Relaxed structures from a DFT study of these cases:
- pentakis(dimethylamido)tantalum adsorbed on a full inhibitor layer of bis(dimethylamino)dimethylsilane (bound by SiMe2(NMe2)2 → SiC6H17N2* + ½ H2; 1.9 per nm²) on bare Ru(0001)
- the reaction Ta(NMe2)5 → C10H29N5Ta* + H* (by C-H scission; Ta(NMe2)5 = pentakis(dimethylamido)tantalum) at a full inhibitor layer of bis(dimethylamino)dimethylsilane (bound by SiMe2(NMe2)2 → SiC6H17N2* + ½ H2; 1.9 per nm²) on bare Ru(0001)
- the reaction Ta(NMe2)5 → Ta(NMe2)4* + NMe2* (Ta(NMe2)5 = pentakis(dimethylamido)tantalum) at a full inhibitor layer of bis(dimethylamino)dimethylsilane (bound by SiMe2(NMe2)2 → SiC6H17N2* + ½ H2; 1.9 per nm²) on bare Ru(0001)
- the reaction [C6H17N2Si]* + Ta(NMe2)5 → NMe2* + [C6H17N2Si]Ta(NMe2)4* (Ta(NMe2)5 = pentakis(dimethylamido)tantalum) at a full inhibitor layer of bis(dimethylamino)dimethylsilane (bound by SiMe2(NMe2)2 → SiC6H17N2* + ½ H2; 1.9 per nm²) on bare Ru(0001)
- pentakis(dimethylamido)tantalum adsorbed on a full inhibitor layer of bis(dimethylamino)dimethylsilane (bound by SiMe2(NMe2)2 → SiC6H17N2* + ½ H2; 1.9 per nm²), less one molecule per cell, on bare Ru(0001)
- the reaction Ta(NMe2)5 → C10H29N5Ta* + H* (by C-H scission; Ta(NMe2)5 = pentakis(dimethylamido)tantalum) at a full inhibitor layer of bis(dimethylamino)dimethylsilane (bound by SiMe2(NMe2)2 → SiC6H17N2* + ½ H2; 1.9 per nm²), less one molecule per cell, on bare Ru(0001)
- the reaction Ta(NMe2)5 → Ta(NMe2)4* + NMe2* (Ta(NMe2)5 = pentakis(dimethylamido)tantalum) at a full inhibitor layer of bis(dimethylamino)dimethylsilane (bound by SiMe2(NMe2)2 → SiC6H17N2* + ½ H2; 1.9 per nm²), less one molecule per cell, on bare Ru(0001)
- the reaction [C6H17N2Si]* + Ta(NMe2)5 → NMe2* + [C6H17N2Si]Ta(NMe2)4* (Ta(NMe2)5 = pentakis(dimethylamido)tantalum) at a full inhibitor layer of bis(dimethylamino)dimethylsilane (bound by SiMe2(NMe2)2 → SiC6H17N2* + ½ H2; 1.9 per nm²), less one molecule per cell, on bare Ru(0001)

They can include metastable forms and reference structures, such as a clean host or a free molecule. Learned potentials proposed many of the starting structures, and made any amorphous part.

A slab (C28H81N11Ru100Si3Ta), relaxed in r2SCAN+rVV10 with the first 50 atoms held:
224
Lattice="13.485 0 0 -6.7425 11.6784 0 0 0 30" pbc="T T F"
Ru 0 1.557 6
Ru 2.697 1.557 6
Ru 5.394 1.557 6
Ru 8.091 1.557 6
Ru 10.788 1.557 6
Ru -1.349 3.893 6
Ru 1.348 3.893 6
Ru 4.045 3.893 6
Ru 6.742 3.893 6
Ru 9.439 3.893 6
Ru -2.697 6.229 6
Ru 0 6.229 6
Ru 2.697 6.229 6
Ru 5.394 6.229 6
Ru 8.091 6.229 6
Ru -4.046 8.564 6
Ru -1.349 8.564 6
Ru 1.348 8.564 6
Ru 4.045 8.564 6
Ru 6.742 8.564 6
Ru -5.394 10.9 6
Ru -2.697 10.9 6
Ru 0 10.9 6
Ru 2.697 10.9 6
Ru 5.394 10.9 6
Ru 1.348 0.779 8.126
Ru 4.045 0.779 8.126
Ru 6.742 0.779 8.126
Ru 9.439 0.779 8.126
Ru 12.136 0.779 8.126
Ru 0 3.114 8.126
Ru 2.697 3.114 8.126
Ru 5.394 3.114 8.126
Ru 8.091 3.114 8.126
Ru 10.788 3.114 8.126
Ru -1.349 5.45 8.126
Ru 1.348 5.45 8.126
Ru 4.045 5.45 8.126
Ru 6.742 5.45 8.126
Ru 9.439 5.45 8.126
Ru -2.697 7.786 8.126
Ru 0 7.786 8.126
Ru 2.697 7.786 8.126
Ru 5.394 7.786 8.126
Ru 8.091 7.786 8.126
Ru -4.046 10.121 8.126
Ru -1.349 10.121 8.126
Ru 1.348 10.121 8.126
Ru 4.045 10.121 8.126
Ru 6.742 10.121 8.126
Ru 2.692 1.556 10.248
Ru 5.395 1.56 10.25
Ru 8.086 1.554 10.239
Ru -1.35 8.583 10.213
Ru -5.398 10.907 10.239
Ru 2.699 10.9 10.244
Ru 5.392 10.903 10.246
Ru -0.009 1.562 10.27
Ru 10.8 1.559 10.251
Ru -1.341 3.88 10.252
Ru 1.347 3.888 10.26
Ru 4.059 3.891 10.26
Ru 6.731 3.901 10.273
Ru 9.444 3.891 10.252
Ru -2.703 6.226 10.252
Ru 0.003 6.232 10.253
Ru 2.706 6.221 10.25
Ru 5.398 6.219 10.253
Ru 8.086 6.225 10.251
Ru -4.05 8.564 10.252
Ru 1.347 8.561 10.261
Ru 4.042 8.565 10.257
Ru 6.742 8.567 10.252
Ru -2.683 10.9 10.255
Ru -0.014 10.895 10.255
Ru 4.043 0.746 12.291
Ru 6.745 0.734 12.286
Ru 1.393 0.77 12.284
Ru 9.398 0.767 12.264
Ru 2.685 3.09 12.274
Ru 8.101 3.105 12.266
Ru 10.742 3.122 12.345
Ru -1.355 5.441 12.274
Ru 1.352 5.474 12.274
Ru 9.441 5.468 12.281
Ru -2.716 7.788 12.321
Ru -0.004 7.786 12.321
Ru 2.685 7.795 12.296
Ru 5.381 7.824 12.277
Ru 8.112 7.819 12.279
Ru -4.09 10.147 12.29
Ru 1.384 10.134 12.307
Ru 4.03 10.083 12.286
Ru 6.761 10.098 12.285
Ru 12.129 0.74 12.366
Ru 0.025 3.132 12.403
Ru 5.41 3.085 12.377
Ru 4.018 5.46 12.354
Ru 6.772 5.489 12.386
Ru -1.35 10.115 12.416
C -1.414 8.646 13.985
H -0.551 7.851 14.114
H -2.375 7.971 14.129
C 10.463 3.1 14.479
C 3.847 5.523 14.505
N 12.075 0.61 14.621
N 5.507 3.034 14.647
H -1.252 5.087 14.601
H 5.6 7.542 14.587
H 9.953 0.407 14.748
H 3.433 2.697 14.729
H 7.601 2.701 14.704
N -0.111 3.285 14.717
N 6.763 5.739 14.668
H 7.359 7.766 14.722
H 1.59 10.128 14.746
H 4.114 10.562 14.724
H 0.677 0.217 14.774
H 4.429 1.238 14.822
H 6.6 1.258 14.816
H 9.575 2.546 14.8
H 2.944 5.013 14.849
H 0.5 5.305 14.795
H 6.381 10.476 14.795
H 10.369 4.114 14.876
H 8.838 6.008 14.866
H 3.756 6.557 14.859
H -3.627 10.34 14.924
H 1.469 1.922 15.075
C 6.686 2.303 15.139
H 8.297 4.353 15.149
C -0.355 4.691 15.099
C 6.514 7.146 15.051
C 6.471 11.514 15.149
C 4.119 11.594 15.107
C 4.342 2.282 15.15
Si 11.941 2.315 15.171
Si 5.351 4.752 15.178
H 1.868 3.625 15.275
C 8.044 5.392 15.312
H 1.571 7.669 15.328
C 1.1 2.875 15.447
Si -1.253 9.098 15.814
C 1.209 10.298 15.779
H 0.628 11.221 15.767
H 2.95 0.026 16.033
C -3.441 10.667 15.955
H 6.418 7.244 16.142
H 4.296 2.295 16.25
H 6.752 2.326 16.238
H -0.487 4.792 16.187
H 6.469 11.507 16.247
H 4.109 11.554 16.205
C 1.197 7.97 16.322
N 0.414 9.195 16.263
N -2.026 10.584 16.272
H 8.008 5.595 16.392
H 2.087 10.436 16.422
H 0.921 2.816 16.53
H -1.712 6.7 16.452
H -4.068 10.06 16.633
H 0.605 7.15 16.732
H -3.12 7.727 16.65
C -2.034 7.69 16.782
H 5.37 9.322 16.79
H 2.069 8.113 16.972
C 11.896 2.25 17.058
C 5.4 4.71 17.066
H 10.902 1.917 17.366
H -0.859 1.588 17.531
H -1.451 3.247 17.484
H 4.491 4.247 17.456
H 6.255 4.181 17.494
H 5.419 5.732 17.455
C -1.756 11.077 17.614
H 4.664 0.444 17.698
H 4.509 8.106 17.735
C 4.795 9.171 17.716
H 3.889 9.767 17.655
H -0.69 11.024 17.836
H -1.823 7.778 17.852
H 7.393 8.937 17.969
H -6.132 11.314 18.02
H 8.996 0.176 18.097
H -2.295 10.509 18.392
H 1.328 1.127 18.666
H 1.978 9.505 18.829
C 1.139 0.059 18.873
H 6.588 7.681 18.918
C 6.804 8.761 18.884
N 5.568 9.528 18.887
H -4.618 11.251 18.931
C 9.265 0.357 19.15
H 9.837 1.284 19.2
H 8.318 0.505 19.693
H 7.426 9.013 19.743
N 3.28 10.941 19.712
C 2.46 9.745 19.789
H -0.364 2.211 20.143
H 3.053 8.88 20.09
N -6.357 11.541 20.086
H 11.583 3.075 20.301
Ta 5.209 10.917 20.348
H 1.653 9.877 20.525
C -1.219 2.368 20.798
H 5.147 7.956 20.968
N 11.601 1.115 21.081
C 1.162 0.291 21.234
H 1.476 1.343 21.157
H -4.666 11.366 21.328
H 9.742 2.093 21.417
H -0.871 2.859 21.72
C 10.42 1.369 21.891
C 5.186 8.345 21.984
N 5.223 9.798 21.983
H 9.862 0.449 22.069
H 0.59 0.186 22.157
H 6.076 7.931 22.478
H 4.306 7.977 22.53
H 10.706 1.792 22.866
C 5.294 10.313 23.339
H 5.307 11.402 23.342
H 6.202 9.955 23.845
H 4.433 9.976 23.932

A slab (C28H81N11Ru100Si3Ta), relaxed in r2SCAN+rVV10 with the first 50 atoms held:
224
Lattice="13.485 0 0 -6.7425 11.6784 0 0 0 30" pbc="T T F"
Ru 0 1.557 6
Ru 2.697 1.557 6
Ru 5.394 1.557 6
Ru 8.091 1.557 6
Ru 10.788 1.557 6
Ru -1.349 3.893 6
Ru 1.348 3.893 6
Ru 4.045 3.893 6
Ru 6.742 3.893 6
Ru 9.439 3.893 6
Ru -2.697 6.229 6
Ru 0 6.229 6
Ru 2.697 6.229 6
Ru 5.394 6.229 6
Ru 8.091 6.229 6
Ru -4.046 8.564 6
Ru -1.349 8.564 6
Ru 1.348 8.564 6
Ru 4.045 8.564 6
Ru 6.742 8.564 6
Ru -5.394 10.9 6
Ru -2.697 10.9 6
Ru 0 10.9 6
Ru 2.697 10.9 6
Ru 5.394 10.9 6
Ru 1.348 0.779 8.126
Ru 4.045 0.779 8.126
Ru 6.742 0.779 8.126
Ru 9.439 0.779 8.126
Ru 12.136 0.779 8.126
Ru 0 3.114 8.126
Ru 2.697 3.114 8.126
Ru 5.394 3.114 8.126
Ru 8.091 3.114 8.126
Ru 10.788 3.114 8.126
Ru -1.349 5.45 8.126
Ru 1.348 5.45 8.126
Ru 4.045 5.45 8.126
Ru 6.742 5.45 8.126
Ru 9.439 5.45 8.126
Ru -2.697 7.786 8.126
Ru 0 7.786 8.126
Ru 2.697 7.786 8.126
Ru 5.394 7.786 8.126
Ru 8.091 7.786 8.126
Ru -4.046 10.121 8.126
Ru -1.349 10.121 8.126
Ru 1.348 10.121 8.126
Ru 4.045 10.121 8.126
Ru 6.742 10.121 8.126
Ru 2.692 1.556 10.248
Ru 5.395 1.56 10.25
Ru 8.086 1.554 10.238
Ru 2.705 6.221 10.25
Ru -1.35 8.583 10.212
Ru -5.398 10.907 10.237
Ru 2.698 10.901 10.245
Ru 5.393 10.903 10.245
Ru -0.009 1.562 10.27
Ru 10.8 1.559 10.252
Ru -1.342 3.881 10.253
Ru 1.347 3.888 10.26
Ru 4.058 3.891 10.26
Ru 6.73 3.9 10.274
Ru 9.444 3.891 10.253
Ru -2.702 6.226 10.253
Ru 0.003 6.232 10.253
Ru 5.399 6.219 10.254
Ru 8.086 6.224 10.251
Ru -4.049 8.564 10.251
Ru 1.347 8.561 10.261
Ru 4.042 8.565 10.256
Ru 6.743 8.567 10.252
Ru -2.682 10.9 10.254
Ru -0.013 10.895 10.255
Ru 4.042 0.747 12.292
Ru 6.745 0.734 12.287
Ru 1.393 0.773 12.283
Ru 9.399 0.765 12.266
Ru 2.684 3.09 12.275
Ru 8.101 3.105 12.267
Ru 10.741 3.118 12.348
Ru -1.357 5.441 12.276
Ru 1.353 5.475 12.274
Ru 9.443 5.468 12.282
Ru -2.716 7.789 12.32
Ru -0.004 7.787 12.32
Ru 2.685 7.795 12.295
Ru 5.381 7.824 12.276
Ru 8.113 7.82 12.279
Ru -4.088 10.147 12.288
Ru 1.384 10.134 12.309
Ru 4.031 10.084 12.286
Ru 6.762 10.096 12.283
Ru 12.131 0.738 12.365
Ru 0.024 3.132 12.403
Ru 5.408 3.086 12.377
Ru 4.018 5.462 12.356
Ru 6.774 5.489 12.386
Ru -1.351 10.116 12.414
C -1.415 8.648 13.983
H -0.551 7.854 14.114
H -2.375 7.974 14.129
C 10.456 3.061 14.485
C 3.856 5.54 14.508
N 12.112 0.599 14.618
N 5.503 3.039 14.643
H -1.305 5.08 14.564
H 5.617 7.549 14.592
H 0.723 0.241 14.707
H 3.427 2.708 14.739
H 7.595 2.698 14.684
N -0.126 3.302 14.711
N 6.771 5.739 14.668
H 7.378 7.762 14.71
H 1.622 10.073 14.716
H 4.19 10.525 14.743
H 9.998 0.351 14.777
H 4.42 1.247 14.825
H 6.59 1.258 14.809
H 9.577 2.488 14.797
H 0.442 5.334 14.787
H 6.452 10.486 14.802
H 10.343 4.07 14.891
H 2.949 5.045 14.86
H 8.849 5.993 14.861
H 3.779 6.577 14.856
C 6.532 7.149 15.049
H -3.633 10.38 14.961
H 1.453 1.958 15.141
C 6.682 2.304 15.128
C -0.406 4.706 15.078
C 6.536 11.533 15.128
C 4.179 11.557 15.125
C 4.339 2.291 15.154
Si 11.949 2.301 15.171
H 1.861 3.669 15.208
H 8.295 4.343 15.151
Si 5.355 4.757 15.177
C 8.051 5.384 15.31
H 1.548 7.633 15.319
C 1.094 2.936 15.448
C 1.234 10.273 15.741
H 0.663 11.201 15.701
Si -1.246 9.114 15.807
C -3.419 10.7 15.989
H 2.98 0.06 16.082
H 6.449 7.251 16.141
H 6.759 2.33 16.226
H -0.561 4.811 16.163
N 0.425 9.189 16.245
H 4.185 11.519 16.223
H 6.578 11.557 16.224
H 4.299 2.305 16.254
C 1.187 7.952 16.312
N -1.993 10.613 16.265
H 8.019 5.59 16.389
H -1.753 6.726 16.45
H 2.11 10.422 16.386
H 0.932 2.955 16.535
H 0.583 7.148 16.736
H -3.131 7.787 16.668
H -4.028 10.093 16.681
C -2.045 7.723 16.786
H 2.065 8.087 16.955
H 5.444 9.236 16.987
C 11.935 2.227 17.058
C 5.411 4.71 17.064
H 10.953 1.887 17.391
H -0.804 1.568 17.51
H -1.406 3.223 17.486
H 6.251 4.153 17.486
H 4.49 4.274 17.459
H 5.465 5.729 17.457
H 3.853 9.714 17.604
C -1.681 11.124 17.592
H 4.749 0.494 17.671
H 4.391 8.025 17.723
C 4.713 9.077 17.796
H -0.608 11.068 17.781
H -1.822 7.806 17.853
H 8.919 0.408 18.002
H 7.121 10.788 18.096
H 1.235 0.625 18.448
H -2.196 10.571 18.395
H 7.152 8.522 18.53
H 1.747 9.73 18.562
C -5.81 11.326 18.864
C 9.145 0.514 19.075
N 5.284 9.366 19.09
H -4.877 10.774 19.061
H 9.754 1.408 19.206
C 6.402 8.468 19.334
H 6.055 7.425 19.378
H 8.181 0.674 19.583
C 2.187 9.881 19.558
N 3.08 11.027 19.6
H 2.709 8.965 19.838
H -0.626 2.216 20.034
N -6.599 11.47 20.065
H 11.322 3.062 20.269
H 6.901 8.705 20.274
H 1.347 10.022 20.254
Ta 4.952 10.907 20.39
C 12.046 2.377 20.737
H 1.359 1.383 20.779
C 0.948 0.413 21.1
N 11.421 1.123 21.093
H 4.326 8.05 21.206
H -4.938 11.452 21.356
H 9.543 2.042 21.471
H -1.042 2.897 21.623
H 0.365 0.582 22.005
C 10.274 1.375 21.951
N 4.872 9.881 22.085
H 9.762 0.446 22.206
C 4.543 8.469 22.187
H 5.375 7.902 22.626
H 3.667 8.318 22.831
H 10.588 1.863 22.885
H 5.402 11.49 23.332
C 5.174 10.428 23.397
H 6.036 9.915 23.844
H 4.324 10.3 24.08

A slab (C18H51N6Ru100Si3), relaxed in r2SCAN+rVV10 with the first 50 atoms held:
178
Lattice="13.485 0 0 -6.7425 11.6784 0 0 0 25" pbc="T T F"
Ru 0 1.557 6
Ru 2.697 1.557 6
Ru 5.394 1.557 6
Ru 8.091 1.557 6
Ru 10.788 1.557 6
Ru -1.349 3.893 6
Ru 1.348 3.893 6
Ru 4.045 3.893 6
Ru 6.742 3.893 6
Ru 9.439 3.893 6
Ru -2.697 6.229 6
Ru 0 6.229 6
Ru 2.697 6.229 6
Ru 5.394 6.229 6
Ru 8.091 6.229 6
Ru -4.046 8.564 6
Ru -1.349 8.564 6
Ru 1.348 8.564 6
Ru 4.045 8.564 6
Ru 6.742 8.564 6
Ru -5.394 10.9 6
Ru -2.697 10.9 6
Ru 0 10.9 6
Ru 2.697 10.9 6
Ru 5.394 10.9 6
Ru 1.348 0.779 8.126
Ru 4.045 0.779 8.126
Ru 6.742 0.779 8.126
Ru 9.439 0.779 8.126
Ru 12.136 0.779 8.126
Ru 0 3.114 8.126
Ru 2.697 3.114 8.126
Ru 5.394 3.114 8.126
Ru 8.091 3.114 8.126
Ru 10.788 3.114 8.126
Ru -1.349 5.45 8.126
Ru 1.348 5.45 8.126
Ru 4.045 5.45 8.126
Ru 6.742 5.45 8.126
Ru 9.439 5.45 8.126
Ru -2.697 7.786 8.126
Ru 0 7.786 8.126
Ru 2.697 7.786 8.126
Ru 5.394 7.786 8.126
Ru 8.091 7.786 8.126
Ru -4.046 10.121 8.126
Ru -1.349 10.121 8.126
Ru 1.348 10.121 8.126
Ru 4.045 10.121 8.126
Ru 6.742 10.121 8.126
Ru 2.693 1.555 10.248
Ru 8.088 1.557 10.239
Ru 10.787 1.558 10.243
Ru -2.705 6.212 10.247
Ru -0.022 6.222 10.248
Ru -4.055 8.562 10.241
Ru -1.341 8.573 10.242
Ru 6.746 8.573 10.239
Ru 0.002 10.906 10.233
Ru 2.701 10.899 10.249
Ru 0.003 1.557 10.256
Ru 5.399 1.558 10.256
Ru -1.341 3.89 10.254
Ru 1.342 3.882 10.256
Ru 4.055 3.895 10.261
Ru 6.736 3.903 10.266
Ru 9.431 3.895 10.256
Ru 2.706 6.224 10.254
Ru 5.396 6.216 10.252
Ru 8.089 6.227 10.251
Ru 1.345 8.568 10.265
Ru 4.036 8.567 10.25
Ru -5.398 10.904 10.256
Ru -2.68 10.905 10.26
Ru 5.387 10.896 10.257
Ru 6.747 0.749 12.277
Ru 12.117 0.742 12.293
Ru 1.37 0.752 12.292
Ru 4.035 0.797 12.294
Ru 9.44 0.784 12.287
Ru 2.702 3.076 12.275
Ru 8.13 3.099 12.284
Ru 10.75 3.119 12.279
Ru 9.452 5.442 12.29
Ru 1.31 5.476 12.299
Ru 4.009 5.454 12.341
Ru -2.706 7.787 12.29
Ru 0.03 7.789 12.294
Ru 2.689 7.808 12.288
Ru 5.384 7.825 12.279
Ru 8.086 7.808 12.266
Ru -4.04 10.123 12.326
Ru 1.359 10.128 12.318
Ru 4.033 10.121 12.306
Ru 6.734 10.123 12.292
Ru -0.017 3.045 12.396
Ru 5.417 3.092 12.381
Ru -1.322 5.433 12.361
Ru 6.772 5.505 12.384
Ru -1.393 10.099 12.376
C -2.538 9.316 14.039
H -2.743 8.168 14.131
H 0.948 5.515 14.241
C -0.179 5.693 14.196
H -3.579 9.74 14.253
H 5.323 7.534 14.435
C 3.788 5.404 14.478
H 7.774 3.021 14.557
N 5.643 3.096 14.647
H -0.29 6.706 14.612
H 7.053 7.955 14.648
H 1.538 10.017 14.617
H 12.803 0.756 14.656
H 11.39 1.839 14.704
N -0.199 2.813 14.705
H 10.354 4.084 14.712
N 6.673 5.872 14.661
H 6.967 1.475 14.81
H 1.516 1.587 14.788
H 2.98 4.725 14.759
H 4.722 1.212 14.877
H 3.517 6.389 14.877
H 8.703 6.352 14.899
H 0.188 11.151 14.866
H 3.619 2.591 14.995
C 6.261 7.262 14.954
C 12.402 1.691 15.082
C 6.935 2.535 15.073
H 1.81 3.309 15.074
Si 5.345 4.788 15.177
C 4.609 2.233 15.257
C 1.119 2.49 15.268
H 8.318 4.673 15.253
Si -0.787 4.404 15.382
C 7.959 5.688 15.356
C 0.793 10.39 15.359
H -4.013 11.305 15.434
C 10.869 4.237 15.667
H 1.482 7.879 15.809
N -0.038 9.326 15.848
Si -1.75 9.421 15.756
H 6.076 7.409 16.03
H 10.478 5.151 16.114
H 12.366 1.564 16.175
H 7.082 2.629 16.16
H 1.381 10.864 16.162
H 4.721 2.202 16.349
H 10.617 3.4 16.322
H 1.71 5.5 16.298
H -2.104 7.009 16.335
H 1.058 2.324 16.353
H 7.87 5.935 16.423
C 0.728 8.288 16.498
N -2.234 10.915 16.499
C -3.622 11.34 16.453
H -3.517 7.997 16.708
C -2.423 7.972 16.738
H 3.04 0.699 16.797
H 0.089 7.469 16.822
N -0.11 4.674 16.963
C 5.377 4.766 17.063
H -4.28 10.736 17.101
C 1.266 5.066 17.192
H 4.488 4.259 17.445
H 1.264 8.679 17.376
H 1.893 4.215 17.504
H 6.252 4.28 17.501
H 5.342 5.788 17.45
H -2.116 8.013 17.787
H -0.595 10.885 17.809
C -1.633 11.218 17.787
H 5.093 0.621 17.971
H 1.324 5.818 17.99
H -1.771 3.969 18.051
C -0.719 4.204 18.193
H -0.216 3.307 18.586
H -2.164 10.738 18.626
H -0.65 4.978 18.969

A slab (C28H81N11Ru100Si3Ta), relaxed in r2SCAN+rVV10 with the first 50 atoms held:
224
Lattice="13.485 0 0 -6.7425 11.6784 0 0 0 30" pbc="T T F"
Ru 0 1.557 6
Ru 2.697 1.557 6
Ru 5.394 1.557 6
Ru 8.091 1.557 6
Ru 10.788 1.557 6
Ru -1.349 3.893 6
Ru 1.348 3.893 6
Ru 4.045 3.893 6
Ru 6.742 3.893 6
Ru 9.439 3.893 6
Ru -2.697 6.229 6
Ru 0 6.229 6
Ru 2.697 6.229 6
Ru 5.394 6.229 6
Ru 8.091 6.229 6
Ru -4.046 8.564 6
Ru -1.349 8.564 6
Ru 1.348 8.564 6
Ru 4.045 8.564 6
Ru 6.742 8.564 6
Ru -5.394 10.9 6
Ru -2.697 10.9 6
Ru 0 10.9 6
Ru 2.697 10.9 6
Ru 5.394 10.9 6
Ru 1.348 0.779 8.126
Ru 4.045 0.779 8.126
Ru 6.742 0.779 8.126
Ru 9.439 0.779 8.126
Ru 12.136 0.779 8.126
Ru 0 3.114 8.126
Ru 2.697 3.114 8.126
Ru 5.394 3.114 8.126
Ru 8.091 3.114 8.126
Ru 10.788 3.114 8.126
Ru -1.349 5.45 8.126
Ru 1.348 5.45 8.126
Ru 4.045 5.45 8.126
Ru 6.742 5.45 8.126
Ru 9.439 5.45 8.126
Ru -2.697 7.786 8.126
Ru 0 7.786 8.126
Ru 2.697 7.786 8.126
Ru 5.394 7.786 8.126
Ru 8.091 7.786 8.126
Ru -4.046 10.121 8.126
Ru -1.349 10.121 8.126
Ru 1.348 10.121 8.126
Ru 4.045 10.121 8.126
Ru 6.742 10.121 8.126
Ru 2.692 1.554 10.24
Ru 8.088 1.557 10.243
Ru 10.784 1.553 10.246
Ru 9.423 3.892 10.249
Ru -0.002 6.226 10.236
Ru -4.056 8.557 10.234
Ru 4.04 8.577 10.243
Ru 6.744 8.573 10.233
Ru -5.406 10.904 10.245
Ru -0.005 10.895 10.244
Ru -0.004 1.565 10.263
Ru 5.392 1.554 10.252
Ru -1.334 3.895 10.254
Ru 1.337 3.89 10.254
Ru 4.053 3.892 10.256
Ru 6.731 3.899 10.266
Ru -2.685 6.223 10.259
Ru 2.703 6.222 10.26
Ru 5.396 6.213 10.256
Ru 8.085 6.227 10.259
Ru -1.342 8.578 10.25
Ru 1.342 8.573 10.257
Ru -2.679 10.903 10.258
Ru 2.706 10.896 10.255
Ru 5.374 10.898 10.258
Ru 6.746 0.736 12.278
Ru 1.369 0.759 12.279
Ru 4.028 0.791 12.293
Ru 9.404 0.792 12.281
Ru 12.13 0.765 12.29
Ru 2.685 3.081 12.267
Ru 8.103 3.079 12.279
Ru 10.763 3.128 12.304
Ru -1.374 5.41 12.337
Ru 4.004 5.444 12.337
Ru 1.324 5.469 12.287
Ru 9.428 5.474 12.282
Ru -2.702 7.795 12.295
Ru 0.03 7.769 12.298
Ru 2.662 7.777 12.276
Ru 5.4 7.806 12.261
Ru 8.078 7.803 12.267
Ru -4.061 10.122 12.301
Ru 1.311 10.123 12.303
Ru 6.756 10.124 12.283
Ru 0.017 3.075 12.407
Ru 5.398 3.082 12.371
Ru 6.754 5.493 12.392
Ru -1.4 10.109 12.436
Ru 4.033 10.102 12.44
C -2.297 4.702 14.148
H -2.719 8.218 14.146
C -2.646 9.382 14.082
H -3.774 9.678 14.1
H 10.651 3.685 14.206
N 3.96 10.01 14.428
H 12.934 0.796 14.502
H 7.678 2.962 14.538
C 3.744 5.441 14.48
H 5.384 7.457 14.509
N 5.554 3.026 14.639
H -3.05 5.388 14.562
H -0.598 7.093 14.564
H 1.865 9.976 14.616
H 6.892 1.41 14.744
N -0.174 2.852 14.746
N 6.656 5.746 14.691
H 7.12 7.803 14.704
H 6.023 9.842 14.743
H 4.577 1.156 14.799
H 1.602 1.736 14.822
H 11.464 1.774 14.778
H 2.852 4.879 14.765
H 3.586 6.459 14.86
C 6.847 2.46 15.047
H 3.531 2.56 14.999
H 8.65 6.238 15.011
C 6.306 7.14 15.019
C 12.514 1.656 15.058
H 1.784 3.477 15.128
H 1.07 7.367 15.101
C 4.512 2.162 15.231
H 8.328 4.521 15.199
Si 5.268 4.717 15.162
H -5.317 10.332 15.163
C 2.764 10.293 15.168
H -0.411 11.15 15.179
C 1.156 2.61 15.31
C 5.102 10.04 15.301
Si -0.97 4.345 15.373
C 7.931 5.51 15.392
C 0.097 6.955 15.404
H 2.65 11.377 15.369
N 0.208 5.55 15.75
H 5.215 11.013 15.8
Si -2.612 9.585 15.961
H 12.581 1.416 16.13
H 6.998 2.524 16.137
H 6.152 7.264 16.103
H 5.005 9.292 16.108
H 2.761 9.77 16.143
H -0.273 7.549 16.249
C -5.127 10.69 16.179
H 4.636 2.084 16.321
H -4.285 7.828 16.303
C -0.288 11.005 16.257
H -5.656 11.644 16.28
H 1.105 2.412 16.395
N -3.706 10.876 16.415
H 7.821 5.659 16.476
H -2.681 7.119 16.482
H 0.769 10.809 16.454
C -3.287 8.001 16.713
N -1.085 9.886 16.694
H 6.193 0.263 16.778
H 2.021 5.777 16.774
H 10.865 3.196 16.88
H -5.589 9.982 16.894
C -1.768 3.865 17.024
C 1.005 5.407 16.954
C 5.285 4.654 17.056
H 3.746 7.711 17.158
H 10.88 0.596 17.309
H 1.084 4.369 17.274
H 4.334 4.253 17.419
H 6.089 4.049 17.484
H -2.141 4.775 17.506
H 5.382 5.663 17.466
H 8.522 0.903 17.577
H 2.73 0.809 17.72
H -1.08 3.385 17.727
C -3.488 11.523 17.694
H 0.579 5.986 17.793
H -3.397 8.07 17.799
H 4.314 0.035 17.861
H 5.918 8.438 18.023
C -0.729 9.431 18.012
H 2.291 7.986 18.12
H 0.344 9.194 18.053
C 3.342 7.688 18.18
H -1.281 8.531 18.281
C 10.997 0.521 18.396
H 3.379 6.649 18.532
H -3.867 10.928 18.548
H 5.108 11.54 18.594
C 8.625 0.808 18.666
H 11.243 1.518 18.783
H -0.914 10.189 18.797
N 9.783 0.006 19.01
C 5.513 8.296 19.034
H 7.711 0.355 19.053
H 8.719 1.822 19.079
N 4.083 8.569 19.073
H 5.721 7.259 19.333
H 6.05 8.963 19.71
Ta 3.22 10.035 20.064
H 1.44 7.466 20.321
H -0.152 8.222 20.496
N 1.489 9.501 20.832
C 0.868 8.192 20.9
H -0.244 10.651 21.216
H 11.229 0.879 21.319
N 4.463 10.471 21.538
C 0.768 10.495 21.613
H 1.285 11.461 21.58
H 0.804 7.835 21.937
C 11.591 0.112 22.004
H 12.684 0.2 22.069
H 4.635 8.439 22.052
C 4.951 9.42 22.416
H 6.049 9.42 22.46
H 0.68 10.196 22.666
H 11.186 0.321 23.005
H 4.576 9.54 23.441
